Relaxed surfaces of MgIn2S4 (Imma)

Miller indices refer to the conventional cell with roughly a = 7.5 Å, b = 7.5 Å, c = 10.6 Å. A slab's termination, or an adsorbate's site, needn't be the most stable one. Unless it was free, the lattice is the bulk crystal's, which may come from another functional.

A (011) slab (16 In, 8 Mg and 32 S atoms), relaxed in LDA with the first 22 atoms held:
56
Lattice="7.4764 0 0 0 12.9998 0 0 0 26.6379" pbc="T T F"
S 1.959 5.479 11.837
S 5.518 5.479 11.837
S 1.78 11.979 11.837
S 5.697 11.979 11.837
S 0 1.982 11.877
S 3.738 8.482 11.877
S 3.738 2.116 11.973
S 0 8.616 11.973
Mg 1.869 1.053 13.319
Mg 5.607 1.053 13.319
In 3.738 4.303 13.319
Mg 1.869 7.553 13.319
Mg 5.607 7.553 13.319
In 0 10.803 13.319
S 3.738 6.491 14.665
S 0 12.99 14.665
S 3.738 0.125 14.761
S 1.959 3.128 14.801
S 5.518 3.128 14.801
S 0 6.625 14.761
S 1.78 9.627 14.801
S 5.697 9.627 14.801
S 3.522 4.313 8.318
S 5.618 7.647 8.328
S 1.552 7.66 8.299
S 5.097 0.86 8.377
S 7.347 11.143 8.543
S 1.401 1.256 8.55
Mg 2.048 12.016 8.754
S 7.385 4.119 8.89
S 4.037 10.793 8.865
In 5.404 5.421 9.273
Mg 1.781 5.539 9.319
In 3.555 8.469 9.307
In 3.46 2.129 9.543
In 7.356 8.996 9.562
In 6.892 0.38 9.89
In 3.743 10.83 11.322
In 0.01 4.208 11.358
In 0.005 4.277 15.316
In 3.748 10.899 15.28
In 3.154 1.726 16.748
In 3.618 6.11 17.076
In 7.199 12.978 17.095
In 7.293 6.637 17.331
Mg 5.519 9.568 17.319
In 1.666 9.686 17.365
S 3.647 10.988 17.748
S 0.299 4.314 17.773
Mg 5.786 3.091 17.884
S 5.139 0.851 18.088
S 3.609 3.963 18.095
S 1.359 1.247 18.261
S 5.29 7.446 18.339
S 1.879 7.459 18.31
S 7.26 10.794 18.32

A (011) slab (8 In, 4 Mg and 16 S atoms), relaxed in LDA with the first 11 atoms held:
28
Lattice="7.4764 0 0 3.7382 6.4999 0 0 0 25.93" pbc="T T F"
S 3.738 6.491 11.59
S 3.738 0.125 11.686
S 1.959 3.128 11.726
S 5.518 3.128 11.726
In 7.476 4.366 12.611
In 3.738 2.107 13.319
In 3.738 6.348 14.027
S 1.959 1.086 14.912
S 5.518 1.086 14.912
S 3.738 4.089 14.952
S 7.476 4.223 15.048
In 7.476 0.07 6.772
S 7.476 1.944 8.733
S 5.463 5.558 8.67
S 9.49 5.558 8.67
In 7.476 4.299 8.839
S 3.738 2.181 8.918
Mg 1.902 1.085 10.204
Mg 5.574 1.085 10.204
In 3.738 4.297 10.204
Mg 1.855 3.165 16.455
Mg 5.621 3.165 16.455
In 7.476 6.376 16.515
S 3.738 2.064 17.739
In 3.738 6.436 17.797
S 7.476 2.285 17.96
S 5.745 5.17 17.988
S 9.207 5.17 17.988

A (121) slab (32 In, 16 Mg and 64 S atoms), relaxed in LDA:
112
Lattice="12.9531 0 0 -4.3225 14.3599 0 0 0 27.1918" pbc="T T F"
S 8.672 0.49 7.489
S 7.534 4.461 7.499
S 6.236 7.88 7.69
S 5.262 11.316 7.687
S -1.345 11.38 7.841
S 0.674 4.226 7.872
Mg 7.202 10.01 7.91
S 1.945 0.671 8.08
S -0.197 7.711 8.135
In 8.398 2.557 8.628
In 4.437 9.232 8.847
In 0.091 2.005 8.961
In 2.719 4.637 9.032
Mg -1.112 5.594 8.984
In -1.905 9.182 8.997
In 0.648 12 9.006
Mg -3.052 12.881 8.961
In 7.398 6.196 9.136
In 5.296 13.382 9.113
S 1.156 14.268 9.386
S 4.493 3.188 9.463
S 10.78 3.267 9.468
S 8.869 10.554 9.468
S 9.754 6.941 9.64
S 3.168 7.012 9.563
S 2.19 10.229 9.625
S 7.669 14.029 9.6
Mg 3.318 1.068 10.101
Mg 1.004 8.073 10.282
S 7.574 2.341 11.025
S 1.162 2.22 11.248
S -0.092 5.954 11.224
S 5.294 9.454 11.201
S -2.112 13.257 11.188
S -1.004 9.35 11.33
S 4.27 12.973 11.312
S 6.388 5.877 11.356
In 7.671 10.085 11.608
In 6.498 0.003 11.713
In 9.878 2.913 11.753
Mg 5.381 3.618 11.755
In 4.251 7.124 11.937
Mg 3.207 10.759 11.928
In 0.025 0.006 12.004
In 10.732 7.124 12.056
S 4.458 1.378 12.404
S 2.212 8.517 12.515
In -1.157 11.495 12.558
In 0.915 4.25 12.657
S 1.227 12.115 12.714
S 3.323 4.865 12.77
S 7.576 12.18 12.887
S 10.937 1.166 13.047
S 9.695 4.985 13.049
S 8.688 8.36 12.979
Mg 7.528 6.187 13.627
Mg 5.417 13.365 13.565
S 7.573 0.206 14.143
S 6.332 4.026 14.145
S 4.258 11.191 14.213
S 5.37 7.371 14.305
S 0.992 0.326 14.421
In 3.401 0.942 14.535
S -1.234 7.436 14.478
In 1.15 8.056 14.634
S -2.22 11.035 14.677
S -0.142 3.813 14.788
In 2.214 12.427 15.136
In 4.29 5.185 15.188
Mg 9.739 8.792 15.264
In 8.695 12.427 15.255
Mg 11.887 1.574 15.437
In 7.391 2.279 15.439
In 10.77 5.189 15.479
In 5.275 9.467 15.584
S 6.557 13.674 15.836
S 3.153 2.972 15.944
S 8.676 6.578 15.88
S 0.997 10.202 15.862
S 2.104 6.294 16.004
S 7.652 10.098 15.991
S 0.084 13.597 15.968
S 9.695 2.851 16.167
Mg -1.011 11.478 16.909
Mg 0.998 4.123 17.09
S 5.277 5.522 17.592
S -2.197 9.322 17.567
S -3.175 12.539 17.629
S 3.192 12.611 17.551
S 6.489 1.925 17.724
S -0.178 2.004 17.729
S 4.077 8.997 17.724
S -1.163 5.283 17.806
In 7.65 6.17 18.079
In 5.548 13.356 18.056
In 1.597 0.554 18.16
In 4.225 3.186 18.231
Mg 3.045 6.67 18.231
In -0.655 7.551 18.186
In 1.897 10.369 18.195
Mg 1.105 13.958 18.208
In 8.509 10.32 18.345
In 8.87 2.635 18.564
S 2.37 4.521 19.112
S 0.19 11.84 19.057
S 3.642 0.965 19.32
Mg 5.744 9.542 19.282
S 1.337 8.172 19.35
S 7.684 8.235 19.505
S 6.71 11.671 19.501
S 9.734 0.73 19.693
S 8.597 4.702 19.703

A (013) slab (32 In, 16 Mg and 64 S atoms), relaxed in LDA:
112
Lattice="13.0553 0 0 -4.2815 14.3267 0 0 0 27.1208" pbc="T T F"
S 0.043 5.645 7.485
S -1.156 9.624 7.498
S 0.915 2.142 7.724
S -2.336 13.017 7.725
S 7.235 2.135 7.792
S 4.973 9.325 7.795
S 6.322 5.893 8.109
In 2.865 0.847 8.166
S 4.234 12.874 8.168
In -0.203 7.738 8.612
In 8.748 14.297 8.846
In 9.168 2.856 8.931
Mg 5.656 3.724 8.907
Mg 4.374 7.193 8.938
Mg 2.472 14.309 8.943
In 6.962 9.755 8.953
Mg 3.29 10.723 8.961
In 1.07 4.306 9.166
In -1.062 11.288 9.198
S 9.939 5.033 9.374
S 2.138 8.443 9.444
S 8.892 8.478 9.406
S 3.444 4.871 9.54
S 10.886 1.168 9.559
S 4.648 1.392 9.597
S 1.229 12.137 9.585
S 7.641 12.102 9.571
In 7.781 6.267 10.024
In 5.416 13.252 10.273
S -1.108 7.486 10.981
S 7.599 0.235 11.248
S 0.919 0.256 11.163
S 6.591 4.014 11.166
S 5.51 7.459 11.155
S 4.301 11.061 11.236
S -0.082 3.834 11.274
S -2.262 11.065 11.319
In 3.232 0.969 11.657
Mg 10.901 5.204 11.703
In 1.158 8.147 11.677
Mg 9.781 8.808 11.743
Mg 11.903 1.622 11.883
In 4.448 5.251 11.939
Mg 8.681 12.301 11.917
In 2.192 12.34 12.007
S 8.881 6.558 12.359
S 6.672 13.69 12.481
In 7.624 2.306 12.597
S 9.963 3.002 12.692
In 5.403 9.38 12.698
S 7.755 10.1 12.755
S 3.316 3.068 12.884
S 0.097 13.575 12.942
S 2.35 6.438 12.964
S 1.144 10.197 13.023
In 1.097 4.267 13.52
In -1.093 11.341 13.601
S -1.141 5.411 14.098
S -0.093 2.033 14.179
S -2.346 9.169 14.157
S -3.312 12.539 14.237
S 5.304 5.508 14.366
In 7.656 6.227 14.423
S 3.096 12.606 14.429
In 5.435 13.301 14.524
S 6.387 1.917 14.64
S 4.178 9.049 14.762
In 10.867 3.267 15.114
Mg 4.378 3.307 15.204
In 8.61 10.356 15.181
Mg 1.156 13.985 15.238
Mg 3.277 6.799 15.378
In -1.154 7.46 15.444
Mg 2.158 10.403 15.418
In 1.053 0.311 15.464
S 2.266 4.542 15.802
S 0.085 11.773 15.847
S 9.741 1.046 15.873
S 8.758 4.546 15.885
S 3.366 1.025 15.958
S 7.549 8.148 15.966
S 6.468 11.593 15.955
S 1.112 8.121 16.14
In 7.643 2.355 16.848
In 5.278 9.341 17.097
S 11.83 3.471 17.536
S 8.411 14.216 17.524
S 6.454 0.113 17.562
S 5.418 3.505 17.55
S 9.615 10.737 17.581
S 4.167 7.129 17.715
S -2.134 7.164 17.677
S 3.119 10.574 17.747
In 1.066 4.319 17.923
In -1.067 11.302 17.955
Mg 10.587 1.299 18.178
Mg 9.768 4.884 18.159
In 6.097 5.852 18.168
Mg 8.685 8.415 18.182
Mg 7.402 11.883 18.214
In 3.891 12.751 18.19
In 4.311 1.31 18.275
In 0.207 7.87 18.509
In 1.42 0.433 18.955
S 8.825 2.733 18.953
S 6.737 9.714 19.012
S 8.086 6.282 19.326
S 5.824 13.473 19.329
S 2.339 2.59 19.396
S -0.912 13.465 19.397
S 1.16 5.983 19.622
S -0.039 9.962 19.635

A (110) slab (16 In, 8 Mg and 32 S atoms), relaxed in LDA with the first 26 atoms held:
56
Lattice="7.4982 0 0 -0.0746 14.9962 0 0 0 24.9698" pbc="T T F"
S 7.469 3.876 11.032
S 7.432 11.374 11.032
S 7.458 7.366 11.092
S 7.421 14.864 11.092
S 3.773 3.841 11.22
In 1.867 5.603 11.156
Mg 5.616 5.603 11.156
S 3.736 11.339 11.22
In 1.829 13.102 11.156
Mg 5.579 13.102 11.156
S 3.763 7.331 11.28
S 3.725 14.829 11.28
In 0.095 1.918 12.485
In 0.057 9.416 12.485
S 1.999 5.607 13.75
S 5.489 5.613 13.69
S 1.962 13.105 13.75
S 5.452 13.111 13.69
In 3.771 3.709 13.814
Mg 3.752 7.458 13.814
In 3.734 11.207 13.814
Mg 3.715 14.956 13.814
S 2.053 1.804 13.938
S 5.543 1.811 13.877
S 2.015 9.302 13.938
S 5.505 9.309 13.877
In 3.757 6.717 6.976
S 0.027 13.248 7.802
S 1.899 9.156 8.141
S 1.778 1.989 8.18
S 5.605 2.023 8.195
S 5.801 9.385 8.236
S 5.756 5.654 8.536
Mg 7.462 3.829 8.587
S 1.757 5.593 8.56
In -0.006 7.455 8.614
S 1.93 12.862 8.585
In 7.425 0.529 8.724
Mg 0.266 10.859 8.697
In 3.811 9.276 9.733
In 3.68 1.819 9.754
In 7.336 5.245 15.222
In 7.429 13.002 15.228
In 5.91 1.442 16.318
Mg 1.933 9.399 16.347
In 5.537 9.876 16.309
S 3.825 0.276 16.447
Mg 1.887 1.777 16.367
S 3.6 11.305 16.377
S 3.641 3.663 16.472
In 2.705 5.824 16.61
S 3.956 7.899 16.571
S 7.428 3.364 16.807
S 0.596 7.011 16.82
S 0.088 11.008 16.824
S 0.177 14.865 16.779

A (211) slab (32 In, 16 Mg and 64 S atoms), relaxed in LDA:
112
Lattice="12.9998 0 0 4.2137 14.3922 0 0 0 27.1169" pbc="T T F"
S 11.823 12.232 7.448
S 10.601 8.393 7.457
S 8.47 1.45 7.668
S 9.508 4.903 7.683
S 1.796 1.439 7.9
S 3.831 8.624 7.876
S 5.115 12.046 8.081
S 3.014 5.044 8.16
In 10.321 2.774 8.283
Mg 11.592 10.191 8.577
Mg 7.532 3.635 8.67
Mg 1.212 3.642 9.026
In 10.762 6.67 9
Mg 16.123 10.781 9.008
In 12.836 13.678 8.953
In 4.391 14.213 8.999
In 3.756 0.678 9.057
In 15.064 7.216 9.066
In 5.795 8.043 9.078
S 7.671 9.484 9.379
S 13.939 9.502 9.437
S 8.674 12.859 9.402
S 5.425 2.427 9.484
S 6.439 5.739 9.554
S 15.197 13.093 9.603
S 12.154 2.231 9.682
S 13.008 5.781 9.652
In 6.519 11.647 10.099
In 4.237 4.619 10.287
S 8.54 3.33 11.001
S 10.721 10.472 10.953
S 4.312 10.563 11.178
S 11.781 14.067 11.213
S 2.147 3.408 11.281
S 3.141 6.788 11.321
S 9.654 6.811 11.264
S 5.373 13.876 11.274
In 8.652 9.099 11.748
In 12.935 9.719 11.695
Mg 9.72 12.704 11.721
In 6.509 1.917 11.832
In 10.744 2.553 11.781
Mg 7.553 5.572 11.863
Mg 14.007 5.559 12.044
Mg 16.204 12.702 11.996
S 7.666 11.383 12.427
In 2.236 1.32 12.525
S 5.521 4.214 12.509
In 4.3 8.586 12.597
S 4.537 0.519 12.684
S 6.606 7.769 12.73
S 10.92 0.443 12.926
S 11.959 4.328 12.929
S 14.161 11.483 12.904
S 13.019 7.669 13.004
In 12.921 13.646 13.517
In 10.792 6.572 13.6
S 10.695 12.549 14.113
S 7.541 1.497 14.188
S 8.579 5.383 14.191
S 9.553 8.734 14.213
S 1.963 5.307 14.433
S 4.107 12.449 14.387
In 6.413 11.632 14.52
S 0.979 1.611 14.608
In 4.264 4.506 14.592
S 3.047 8.835 14.69
Mg 5.492 0.267 15.073
Mg 7.51 7.516 15.121
Mg 11.947 0.253 15.254
In 8.756 3.273 15.336
In 12.991 3.908 15.285
Mg 13.994 7.514 15.396
In 10.779 10.499 15.422
In 15.062 11.119 15.369
S 4.353 2.417 15.836
S 5.34 6.342 15.843
S 7.573 13.43 15.795
S 11.933 6.151 15.904
S 6.402 9.655 15.939
S 14.06 13.407 15.853
S 10.96 2.496 16.116
S 12.992 9.746 16.164
In 2.263 1.206 16.83
In 4.194 8.57 17.018
S 7.346 3.595 17.435
S 6.492 0.045 17.465
S 8.517 7.125 17.514
S 0.061 0.086 17.562
S 1.075 3.399 17.633
S 15.039 7.359 17.715
S 9.774 10.716 17.68
S 16.042 10.734 17.737
In 4.918 12.175 18.039
Mg 5.288 2.184 18.091
In 2.744 5.147 18.06
In 6.322 6.005 18.118
Mg 7.59 9.437 18.109
In 8.649 13.002 18.051
In 12.951 13.547 18.117
In 10.877 6.54 18.164
Mg 11.967 2.191 18.446
Mg 12.122 10.026 18.54
In 9.178 3.052 18.834
S 3.486 0.781 18.957
S 5.598 8.172 19.036
S 4.704 4.387 19.217
S 6.883 11.594 19.241
S 9.992 0.923 19.434
S 11.029 4.376 19.449
S 11.89 7.986 19.668
S 13.113 11.825 19.659

A (103) slab (32 In, 16 Mg and 64 S atoms), relaxed in LDA:
112
Lattice="12.9621 0 0 4.4058 14.4576 0 0 0 27.0961" pbc="T T F"
S 12.88 7.799 7.416
S 14.057 11.635 7.417
S 11.028 0.712 7.636
S 12.051 4.089 7.638
Mg 10.14 2.824 7.945
S 5.683 4.175 7.936
S 7.991 11.412 7.934
S 4.535 0.52 8.115
S 6.752 7.893 8.066
Mg 13.239 9.788 8.568
Mg 12.865 1.993 8.666
In 12.036 6.196 8.867
In 14.279 13.42 8.883
In 7.429 5.73 9.049
In 6.311 1.937 9.077
In 3.669 4.847 9.114
In 8.68 9.179 9.05
In 5.971 11.963 9.14
In 9.832 12.831 9.073
S 3.221 7.139 9.39
S 4.219 10.403 9.401
S 2.126 3.047 9.521
S 8.461 3.354 9.531
S 10.885 10.499 9.461
S 5.548 14.313 9.531
S 9.668 6.861 9.658
S 11.946 14.202 9.684
Mg 5.376 8.285 10.14
Mg 3.291 0.919 10.28
S 11.978 2.258 11.021
S 14.073 9.553 10.952
S 12.984 5.874 11.211
S 15.224 13.177 11.241
S 5.32 2.112 11.349
S 6.467 6.158 11.297
S 7.509 9.382 11.261
S 8.788 13.288 11.313
In 9.703 2.971 11.708
In 15.07 7.264 11.694
In 16.209 10.878 11.717
In 14.021 3.622 11.846
In 11.831 10.217 11.774
In 17.35 14.443 11.866
Mg 8.676 7.243 12.035
Mg 10.946 14.427 12.068
S 4.229 8.591 12.407
S 2.086 1.334 12.495
In 5.456 4.274 12.469
In 7.729 11.454 12.541
S 3.104 4.998 12.642
S 5.357 12.174 12.683
S 8.592 1.176 12.902
S 9.736 5.1 12.868
S 10.713 8.414 12.952
S 11.956 12.317 12.987
Mg 11.901 6.261 13.525
Mg 14.139 13.455 13.571
S 14.083 7.398 14.109
S 15.326 11.301 14.145
S 11.898 0.158 14.228
S 13.041 4.082 14.194
S 7.72 7.542 14.413
S 5.567 0.259 14.454
In 3.215 0.983 14.627
S 6.585 3.924 14.601
In 5.348 8.261 14.555
S 8.849 11.124 14.689
Mg 2.131 5.289 15.028
Mg 4.401 12.472 15.061
In 8.689 5.272 15.23
In 7.613 1.636 15.25
In 14.209 9.498 15.322
In 11.93 2.286 15.388
In 9.831 8.837 15.379
In 10.969 12.451 15.403
S 3.351 3.146 15.748
S 4.289 6.427 15.784
S 5.568 10.333 15.835
S 6.61 13.558 15.799
S 10.815 6.538 15.855
S 13.056 13.842 15.885
S 9.655 2.999 16.075
S 11.966 10.162 16.145
Mg 5.38 4.338 16.816
Mg 7.701 11.43 16.956
S 14.093 5.514 17.412
S 16.371 12.854 17.438
S 13.172 1.904 17.565
S 6.546 2.21 17.576
S 7.529 5.402 17.565
S 15.155 9.216 17.635
S 8.858 9.313 17.695
S 9.856 12.576 17.706
In 5.003 0.411 17.982
In 2.36 3.321 18.019
In 3.245 6.884 18.023
In 7.106 7.752 17.956
In 4.398 10.536 18.046
In 5.648 13.985 18.047
In 11.761 6.295 18.213
In 14.003 13.52 18.229
Mg 8.768 3.265 18.43
Mg 12.801 9.927 18.529
S 4.137 4.738 18.981
S 6.325 11.822 19.03
S 2.989 1.083 19.161
Mg 11.494 2.434 19.152
S 5.086 8.303 19.162
S 9.582 1.169 19.458
S 10.605 4.546 19.46
S 11.982 8.081 19.679
S 13.159 11.916 19.68

A (001) slab (8 In, 4 Mg and 16 S atoms), relaxed in LDA with the first 14 atoms held:
28
Lattice="7.4764 0 0 0 7.557 0 0 0 23.7822" pbc="T T F"
S 1.959 5.668 9.801
S 5.518 5.668 9.801
In 3.738 0 9.897
In 3.738 3.779 9.897
S 1.959 1.889 9.992
S 5.518 1.889 9.992
In 0 5.668 11.323
S 3.738 0.176 12.459
Mg 1.869 1.889 12.541
Mg 5.607 1.889 12.541
S 3.738 3.602 12.459
S 0 0.176 12.624
S 0 3.602 12.624
In 3.738 5.668 13.759
S 0 3.836 6.902
S 0 7.499 6.902
S 3.738 4.591 7.229
S 3.738 6.744 7.229
Mg 1.49 5.668 7.408
Mg 5.986 5.668 7.408
In 0 1.889 8.341
In 0 3.825 15.064
In 0 7.51 15.064
S 1.712 1.889 15.18
S 5.765 1.889 15.18
S 1.775 5.668 15.427
S 5.702 5.668 15.427
In 3.738 1.889 16.99

A (110) slab (16 In, 8 Mg and 32 S atoms), relaxed in LDA:
56
Lattice="7.4982 0 0 -0.0746 14.9962 0 0 0 25.2178" pbc="T T F"
S 3.702 7.792 7.064
S 3.671 11.094 7.073
S 7.453 7.624 7.384
S -0.052 11.145 7.39
Mg 1.73 9.439 7.506
In 5.671 9.451 7.525
In 3.774 6.407 8.957
In 3.735 12.476 8.961
S 1.685 1.869 9.583
S 5.659 1.892 9.597
In -0.009 7.473 9.829
Mg -0.026 11.274 9.834
S 1.738 5.52 9.986
S 5.751 5.531 10.029
S 1.738 9.409 10.013
S 1.657 13.197 10.013
Mg 7.432 3.564 10.118
S 5.671 9.4 10.091
S 5.77 13.159 10.086
In 7.408 0.245 10.224
In 3.666 1.765 11.059
In 3.652 9.31 11.479
S 7.431 11.437 12.438
S 3.763 3.807 12.527
S 7.443 7.302 12.453
S 7.474 3.828 12.568
In 1.852 5.607 12.614
Mg 5.611 5.578 12.582
In 1.844 13.098 12.604
Mg 5.583 13.127 12.635
S 3.72 14.877 12.649
S -0.067 14.898 12.691
S 3.763 7.268 12.78
S 3.751 11.403 12.765
In 0.044 9.395 13.739
In 0.104 1.944 14.158
In 3.861 3.464 14.994
Mg 3.837 0.145 15.099
S 5.424 5.546 15.132
S 5.523 9.305 15.126
S 2.04 5.508 15.204
S 1.959 9.296 15.205
S 1.959 13.185 15.232
S 5.444 13.174 15.189
Mg 3.722 7.431 15.384
In 3.706 11.233 15.389
S 2.086 1.84 15.635
S 5.61 1.817 15.621
In 7.459 6.229 16.257
In 7.421 12.298 16.261
Mg 1.966 9.266 17.712
In 5.523 9.254 17.693
S 3.748 7.56 17.827
S 3.741 11.081 17.834
S 0.025 7.611 18.145
S -0.005 10.913 18.154
